Relaxed structures from a DFT study of the midpoint of the slip by 1/3[1-100] on (0001) in a random hcp Ti0.5Zr0.5 alloy

They can include metastable forms and reference structures, such as a clean host or a free molecule. Learned potentials proposed many of the starting structures, and made any amorphous part.

The alloy (36 Ti and 36 Zr atoms), relaxed in r2SCAN with the slip held at 50% of its length:
72
Lattice="9.3192 -5.3804 0 0 10.7609 0 0.7766 0.4484 14.699" pbc="T T T"
Ti 1.419 0.834 1.134
Zr 9.278 -1.935 1.217
Ti 3.171 -1.459 1.244
Zr 7.707 0.942 1.184
Zr 3.089 3.692 1.173
Zr 1.422 6.269 1.164
Ti 7.767 6.304 1.222
Ti 6.115 -1.815 1.259
Ti 4.807 0.835 1.349
Ti 6.136 3.457 1.26
Zr 4.882 6.288 1.345
Zr 0.074 8.944 1.303
Ti 7.687 -0.841 3.649
Zr 3.124 1.735 3.596
Ti 7.584 4.532 3.61
Zr 3.026 7.268 3.569
Zr 9.226 -3.68 3.718
Ti 4.829 -0.95 3.67
Ti 9.229 1.68 3.737
Ti 6.355 1.787 3.746
Zr 4.743 4.35 3.717
Ti 6.339 7.319 3.704
Zr 1.624 9.92 3.672
Zr 1.533 4.512 3.802
Ti 4.681 0.909 6.034
Zr 9.168 3.582 5.996
Zr 4.706 6.275 6.022
Ti 9.216 -1.762 6.07
Ti 7.811 0.845 6.056
Ti 3.165 3.436 6.13
Ti 6.221 3.5 6.091
Ti 7.644 6.184 6.061
Zr 3.214 9.015 6.122
Zr 6.328 -1.74 6.226
Zr 1.579 0.999 6.213
Zr 1.557 6.305 6.362
Ti 1.592 4.122 8.425
Zr 6.163 1.707 8.472
Zr 4.49 4.51 8.504
Zr 9.144 -3.54 8.57
Ti 4.601 -0.841 8.588
Ti 3.161 1.739 8.583
Ti 9.186 1.968 8.575
Zr 7.694 4.554 8.591
Ti 6.162 7.093 8.62
Ti 3.357 7.282 8.563
Zr 1.563 9.746 8.579
Zr 8.019 -0.739 8.653
Zr 1.575 6.107 10.56
Ti 1.521 0.955 10.923
Ti 3.04 3.492 10.878
Ti 4.691 6.243 10.903
Zr 6.19 -1.859 10.987
Ti 9.493 -1.889 11.013
Zr 6.161 3.658 11.016
Ti 9.321 3.812 10.995
Zr 4.619 0.845 11.084
Zr 7.864 1.13 11.114
Ti 7.818 6.396 11.115
Zr 2.996 8.862 11.07
Zr 2.211 4.993 13.264
Ti 0.79 7.703 13.347
Ti 0.754 2.105 13.41
Zr 8.453 -0.579 13.484
Ti 2.359 -0.485 13.539
Zr 5.448 5.033 13.456
Ti 7.118 -3.171 13.622
Ti 6.86 2.266 13.594
Zr 8.554 4.877 13.561
Ti 5.438 -0.353 13.692
Zr 3.886 2.14 13.651
Zr 4.013 7.799 13.683

The alloy (36 Ti and 36 Zr atoms), relaxed in r2SCAN with the slip held at 50% of its length:
72
Lattice="9.3081 -5.3741 0 0 10.7481 0 -0.7757 -0.4478 14.7342" pbc="T T T"
Zr 5.453 -2.162 1.339
Zr 3.761 0.566 1.347
Zr 7.11 0.564 1.28
Ti 2.291 3.088 1.319
Ti 5.508 3.219 1.291
Zr 3.832 5.825 1.345
Zr 2.127 8.43 1.35
Zr 8.626 -2.337 1.38
Ti 0.668 0.346 1.478
Ti 0.885 5.639 1.522
Ti 7.03 5.823 1.522
Ti 8.514 3.248 1.631
Ti 8.701 1.319 3.713
Ti 2.142 1.351 3.74
Zr 5.456 1.423 3.749
Zr 3.766 3.987 3.714
Zr 3.831 -1.414 3.815
Ti 0.756 3.999 3.805
Ti 8.625 -4.121 3.853
Zr 7.062 -1.367 3.857
Zr 6.989 4.072 3.854
Ti 2.227 6.706 3.856
Zr 5.489 6.71 3.938
Ti 0.857 9.467 3.861
Ti 0.73 0.448 6.207
Zr 3.832 0.386 6.244
Zr 2.228 3.144 6.216
Zr 8.591 3.1 6.237
Ti 3.781 5.892 6.248
Ti 2.418 8.42 6.249
Ti 8.558 -2.409 6.252
Ti 5.417 -2.263 6.287
Zr 7.027 0.483 6.259
Zr 0.742 5.797 6.312
Ti 7.149 5.894 6.334
Zr 5.378 3.305 6.388
Zr 2.324 1.413 8.649
Zr 5.415 6.632 8.626
Zr 0.815 9.349 8.627
Ti 8.605 -3.991 8.668
Zr 7.019 -1.38 8.682
Ti 5.541 1.337 8.698
Ti 0.646 4.042 8.737
Ti 7.119 4.064 8.671
Ti 2.237 6.708 8.742
Zr 3.879 -1.449 8.798
Ti 8.456 1.333 8.82
Zr 3.731 4.155 8.803
Zr 5.568 3.116 11.075
Ti 0.78 5.779 11.118
Zr 6.919 5.832 11.139
Ti 3.786 6.049 11.141
Ti 5.578 -2.267 11.168
Ti 8.494 -2.062 11.162
Zr 0.893 0.344 11.176
Ti 6.946 0.365 11.168
Zr 3.959 0.589 11.153
Zr 8.59 3.11 11.198
Zr 2.099 3.197 11.242
Ti 2.238 8.348 11.195
Zr 3.876 -1.355 13.402
Ti 6.973 -1.331 13.492
Zr -0.704 1.487 13.483
Zr 3.871 3.988 13.489
Ti 2.239 6.651 13.457
Ti 2.341 1.342 13.605
Ti 5.428 1.363 13.565
Zr 5.37 6.716 13.625
Ti 0.883 9.398 13.615
Ti 0.655 4.096 13.676
Zr -0.718 6.67 13.653
Zr 7.068 3.994 13.835

The alloy (36 Ti and 36 Zr atoms), relaxed in r2SCAN with the slip held at 50% of its length:
72
Lattice="9.3081 -5.3741 0 0 10.7481 0 0 -0.8957 14.7146" pbc="T T T"
Zr 4.557 0.98 1.211
Ti 6.013 3.548 1.177
Ti 2.971 3.574 1.195
Zr 6.284 -1.731 1.298
Zr 7.805 1.088 1.253
Zr 0.032 3.618 1.31
Ti 1.603 6.21 1.343
Ti 0.256 8.936 1.287
Zr 3.051 8.901 1.292
Ti 1.47 0.833 1.382
Zr 4.616 6.179 1.36
Ti 7.839 -4.511 1.484
Zr 7.831 3.646 3.636
Zr 4.533 3.628 3.677
Ti 0.122 6.29 3.737
Ti 2.963 0.844 3.775
Zr 6.182 0.956 3.831
Ti 1.482 3.538 3.82
Ti 1.628 8.951 3.849
Zr 4.595 -1.892 3.86
Zr 7.879 -1.84 3.904
Ti 0.132 0.862 3.878
Ti 2.938 6.281 3.856
Zr 6.31 6.241 4.045
Zr 4.6 -0.051 6.243
Ti 1.527 -0.017 6.174
Zr 3.014 2.664 6.155
Ti 4.498 5.447 6.221
Zr 0.022 8.042 6.174
Ti 3.188 7.963 6.246
Ti 6.195 -2.671 6.291
Zr 7.808 0.033 6.263
Ti 0.015 2.495 6.259
Zr 6.192 2.935 6.291
Zr 1.509 5.341 6.272
Ti 7.975 5.389 6.317
Zr 3.102 0.947 8.648
Zr 6.183 6.192 8.577
Zr 1.573 8.909 8.603
Zr 7.796 -1.836 8.691
Ti 0.077 0.937 8.683
Ti 6.306 0.912 8.693
Ti 1.42 3.591 8.701
Ti 7.873 3.59 8.654
Ti 3.017 6.257 8.738
Zr 4.658 -1.886 8.804
Ti 9.248 0.89 8.796
Zr 4.532 3.71 8.751
Ti 7.734 -0.085 11.117
Zr 6.331 2.671 11.059
Ti 1.577 5.326 11.076
Zr 7.701 5.398 11.096
Ti 4.565 5.602 11.134
Zr 0.059 8.056 11.145
Ti 6.325 -2.716 11.152
Ti 9.277 -2.556 11.165
Zr 1.631 -0.056 11.163
Zr 4.725 0.113 11.175
Zr 2.915 2.744 11.15
Ti 3.01 7.904 11.178
Zr 4.647 -1.855 13.439
Ti 7.735 -1.719 13.496
Zr 4.591 3.513 13.49
Zr 0.105 6.228 13.541
Ti 3.017 6.211 13.538
Ti 6.273 0.895 13.553
Zr 0.03 0.956 13.608
Ti 1.516 3.656 13.587
Zr 6.208 6.257 13.633
Ti 1.64 -1.724 13.65
Ti 3.007 0.936 13.677
Zr 7.823 3.544 13.815

The alloy (36 Ti and 36 Zr atoms), relaxed in r2SCAN with the slip held at 50% of its length:
72
Lattice="9.3081 -5.3741 0 0 10.7481 0 0.7757 -0.4478 14.7401" pbc="T T T"
Zr 4.569 1.018 1.227
Ti 2.983 3.535 1.248
Zr 2.99 8.89 1.234
Zr 6.256 -1.751 1.329
Zr 9.372 -1.774 1.311
Ti 1.479 0.84 1.265
Zr 7.789 0.984 1.275
Ti 6.185 3.595 1.286
Ti 1.646 6.172 1.334
Zr 4.631 6.247 1.296
Ti 0.071 8.978 1.293
Ti 7.833 -4.483 1.394
Ti 1.53 -0.823 3.565
Ti 2.941 1.794 3.574
Ti 9.49 1.791 3.573
Zr 7.85 4.42 3.709
Ti 1.601 4.5 3.716
Zr 4.549 4.45 3.675
Ti 3.003 7.197 3.697
Ti 9.442 -3.652 3.754
Zr 4.504 -0.87 3.795
Zr 6.182 1.789 3.756
Zr 7.872 -0.968 3.852
Zr 6.247 7.13 3.879
Ti 2.182 0.495 6.039
Zr 3.712 3.086 6.128
Zr 0.844 8.538 6.08
Zr 8.582 0.507 6.222
Ti 0.706 3.029 6.209
Ti 8.581 -4.841 6.253
Zr 5.425 0.309 6.349
Zr 2.417 5.856 6.286
Ti 4.031 8.403 6.306
Ti 6.971 -2.349 6.366
Zr 6.939 3.239 6.383
Ti 5.46 5.926 6.383
Zr 2.358 9.371 8.545
Ti 0.828 1.386 8.557
Zr 3.857 1.396 8.601
Ti 8.678 4.067 8.599
Zr 8.556 -1.339 8.683
Ti 7.112 1.334 8.711
Ti 2.184 4.034 8.661
Zr 5.257 4.141 8.736
Zr 7.013 6.619 8.695
Ti 0.714 6.723 8.72
Zr 5.423 -1.487 8.848
Ti 3.808 6.716 8.761
Zr 7.074 3.154 11.033
Ti 2.302 5.77 11.048
Zr 8.55 -4.906 11.089
Zr 2.399 0.399 11.102
Ti 8.543 0.394 11.128
Ti 0.734 3.248 11.139
Zr 0.837 8.452 11.095
Ti 7.089 -2.229 11.184
Zr 5.504 0.559 11.188
Zr 3.695 3.205 11.162
Ti 5.32 6.001 11.171
Ti 3.804 8.355 11.2
Zr 5.413 -1.37 13.491
Ti 8.527 -1.277 13.5
Ti 3.789 6.632 13.502
Zr 6.99 -4.012 13.587
Ti 2.357 -1.306 13.578
Zr 0.821 1.411 13.57
Ti 3.788 1.364 13.62
Ti 7.056 1.369 13.564
Zr 5.398 3.932 13.56
Ti 2.292 4.096 13.589
Zr 0.891 6.677 13.576
Zr 8.577 4.009 13.71

The alloy (36 Ti and 36 Zr atoms), relaxed in r2SCAN with the slip held at 50% of its length:
72
Lattice="9.3081 -5.3741 0 0 10.7481 0 -0.7757 0.4478 14.7447" pbc="T T T"
Zr 6.26 -1.731 1.216
Zr 4.57 1 1.22
Zr 7.819 1.005 1.25
Ti 2.983 3.534 1.215
Ti 7.855 -4.488 1.297
Ti 1.462 0.822 1.278
Zr 0.047 3.572 1.307
Ti 6.18 3.611 1.256
Ti 1.616 6.204 1.3
Zr 4.601 6.239 1.258
Zr 3.009 8.902 1.252
Ti 0.096 8.955 1.31
Ti 2.926 1.737 3.583
Ti 0.153 7.174 3.637
Zr 6.338 -3.601 3.733
Ti 1.583 -0.875 3.704
Zr 6.19 1.851 3.744
Zr 4.535 4.438 3.681
Ti 1.52 4.489 3.664
Zr 7.844 4.482 3.687
Zr 4.583 -0.979 3.773
Zr 7.831 -0.877 3.835
Ti 0.103 1.733 3.789
Ti 2.987 7.185 3.759
Ti 1.552 0.837 5.985
Zr 2.952 3.456 5.962
Ti 4.677 6.454 5.981
Ti 6.176 -1.851 6.128
Zr 0.09 8.938 6.12
Ti 7.836 -4.393 6.223
Zr 4.59 0.867 6.176
Zr 7.802 0.984 6.237
Zr 1.612 6.181 6.16
Ti 3.117 8.891 6.194
Ti -0.035 3.415 6.254
Zr 6.172 3.791 6.279
Zr 2.347 2.293 8.513
Zr 5.407 7.536 8.531
Zr 0.76 -0.432 8.601
Zr 6.979 -0.441 8.723
Ti 5.619 2.276 8.71
Ti 0.666 4.917 8.7
Ti 7.052 4.853 8.693
Zr 3.819 5.019 8.67
Ti 8.626 -2.972 8.775
Zr 3.792 -0.611 8.82
Ti 8.516 2.153 8.82
Ti 2.202 7.622 8.764
Zr 6.943 -4.003 11.002
Ti 5.539 -1.342 11.129
Ti 8.49 -1.156 11.147
Zr 0.88 1.272 11.118
Ti 6.958 1.297 11.147
Zr 3.956 1.448 11.086
Zr 5.506 4.029 11.082
Zr 8.599 3.996 11.107
Zr 2.145 4.065 11.109
Ti 0.816 6.655 11.067
Ti 3.782 6.915 11.065
Ti 2.236 9.227 11.197
Zr 8.569 -3.059 13.549
Zr 3.861 -0.441 13.451
Ti 6.986 -0.383 13.494
Ti 2.265 7.536 13.514
Zr -0.655 7.579 13.546
Zr 5.416 7.609 13.528
Ti 0.812 -0.427 13.619
Ti 5.466 2.243 13.576
Ti 2.268 2.252 13.612
Zr 3.808 4.857 13.551
Ti 0.744 4.98 13.585
Zr 7.052 4.9 13.699

The alloy (36 Ti and 36 Zr atoms), relaxed in r2SCAN with the slip held at 50% of its length:
72
Lattice="9.3081 -5.3741 0 0 10.7481 0 0 0.8957 14.7368" pbc="T T T"
Zr 4.578 1.023 1.198
Ti 2.973 3.52 1.228
Ti 6.191 3.586 1.222
Zr 6.258 -1.782 1.253
Ti 1.486 0.802 1.268
Zr 7.782 1.011 1.258
Zr 0.073 3.607 1.253
Ti 1.641 6.181 1.305
Zr 4.632 6.258 1.257
Ti 7.803 6.283 1.311
Zr 2.981 8.896 1.259
Ti 0.1 8.986 1.266
Ti 2.952 1.743 3.611
Zr 4.544 4.448 3.629
Zr 7.843 4.458 3.607
Ti 0.159 7.177 3.601
Zr 4.608 -0.918 3.746
Ti 0.129 1.772 3.689
Zr 6.176 1.851 3.74
Ti 1.511 4.497 3.674
Ti 3.005 7.154 3.746
Ti 1.581 9.868 3.704
Zr 7.852 -0.935 3.781
Zr 6.233 7.138 3.853
Ti 1.553 0.838 6.022
Zr 2.927 3.517 6.034
Ti 4.473 6.347 6.149
Ti 7.996 6.259 6.077
Zr 0.065 8.92 6.106
Ti 3.188 8.881 6.146
Ti 9.273 -1.957 6.174
Ti 6.217 -1.737 6.183
Zr 4.61 0.9 6.234
Zr 7.807 0.919 6.22
Zr 1.515 6.24 6.223
Zr 6.227 3.819 6.252
Zr 6.275 7.011 8.305
Ti 0.065 1.745 8.402
Zr 2.99 1.833 8.549
Zr 4.437 4.535 8.496
Ti 7.922 4.544 8.509
Zr 1.613 9.813 8.533
Ti 1.393 4.483 8.598
Ti 3.007 7.169 8.649
Zr 4.702 -1.065 8.715
Zr 7.79 -0.864 8.706
Ti 6.336 1.906 8.679
Ti 9.254 1.85 8.726
Zr 7.741 -3.476 10.942
Zr 6.256 4.494 11.008
Zr 1.574 1.742 11.075
Ti 7.756 1.713 11.128
Zr 4.703 1.809 11.148
Zr 2.991 4.541 11.076
Ti 1.592 7.128 11.134
Ti 4.558 7.308 11.085
Zr 0.038 9.773 11.052
Ti 3.03 -1.048 11.2
Ti 6.344 -0.84 11.23
Ti 9.267 -0.743 11.257
Zr 6.22 -2.698 13.498
Zr 4.606 -0.031 13.483
Ti 7.737 0.108 13.507
Zr 0.029 2.718 13.546
Ti 6.271 2.704 13.518
Zr 4.597 5.266 13.521
Ti 3.043 7.998 13.48
Ti 1.589 0.028 13.565
Ti 2.998 2.726 13.594
Ti 1.576 5.449 13.562
Zr 7.811 5.354 13.634
Zr 0.115 8.025 13.556

The alloy (36 Ti and 36 Zr atoms), relaxed in r2SCAN with the slip held at 50% of its length:
72
Lattice="9.3081 -5.3741 0 0 10.7481 0 0.7757 0.4478 14.7276" pbc="T T T"
Zr 7.747 0.984 1.148
Zr 6.315 -1.793 1.174
Zr 4.562 1.055 1.226
Ti 2.948 3.504 1.225
Ti 6.221 3.577 1.169
Zr 2.945 8.864 1.209
Ti 1.517 0.804 1.312
Zr 0.073 3.648 1.261
Ti 9.368 3.675 1.309
Ti 1.687 6.154 1.308
Ti 7.78 6.246 1.277
Zr 4.642 6.281 1.259
Ti 9.473 1.772 3.565
Zr 4.551 4.421 3.614
Zr 7.795 4.496 3.641
Ti 9.405 -3.653 3.71
Zr 4.609 -0.978 3.676
Zr 7.827 -0.911 3.747
Ti 2.908 1.785 3.652
Zr 6.23 1.878 3.692
Ti 1.535 4.505 3.703
Ti 2.987 7.151 3.744
Ti 1.613 9.897 3.708
Zr 6.277 7.143 3.805
Ti 9.33 -1.969 6.106
Ti 6.196 -1.807 6.14
Ti 1.515 0.88 6.094
Zr 4.589 0.855 6.093
Zr 7.805 0.916 6.131
Zr 2.994 3.559 6.088
Zr 9.363 3.563 6.06
Ti 7.942 6.319 6.149
Ti 4.534 6.352 6.117
Ti 3.172 8.873 6.107
Zr 1.53 6.25 6.207
Zr 6.188 3.782 6.281
Ti 9.381 -3.557 8.533
Ti 7.944 4.543 8.524
Zr 6.207 7.058 8.459
Zr 1.602 9.785 8.535
Zr 4.651 -0.978 8.633
Zr 7.801 -0.959 8.556
Ti 6.282 1.719 8.567
Ti 9.185 1.813 8.628
Zr 3.126 1.861 8.602
Ti 1.408 4.448 8.623
Zr 4.459 4.648 8.643
Ti 3.047 7.207 8.689
Zr 6.296 3.568 10.802
Ti 1.489 6.257 10.899
Zr 7.716 6.332 10.921
Ti 6.227 -1.816 10.959
Ti 9.259 -1.73 10.958
Ti 7.8 0.808 10.959
Zr 9.352 3.444 11.003
Ti 4.558 6.487 11.039
Zr 1.574 0.861 11.074
Zr 4.76 0.95 11.075
Zr 2.998 3.721 11.149
Ti 3.129 8.894 11.125
Ti 8.572 -0.36 13.346
Ti 6.977 2.199 13.412
Zr 6.956 -3.14 13.453
Zr 5.426 -0.446 13.524
Zr 5.342 4.813 13.517
Ti 3.863 7.499 13.519
Ti 2.31 -0.36 13.628
Ti 3.766 2.241 13.634
Zr 0.826 2.288 13.626
Zr 8.584 4.881 13.611
Ti 2.324 5.005 13.605
Zr 0.953 7.653 13.606
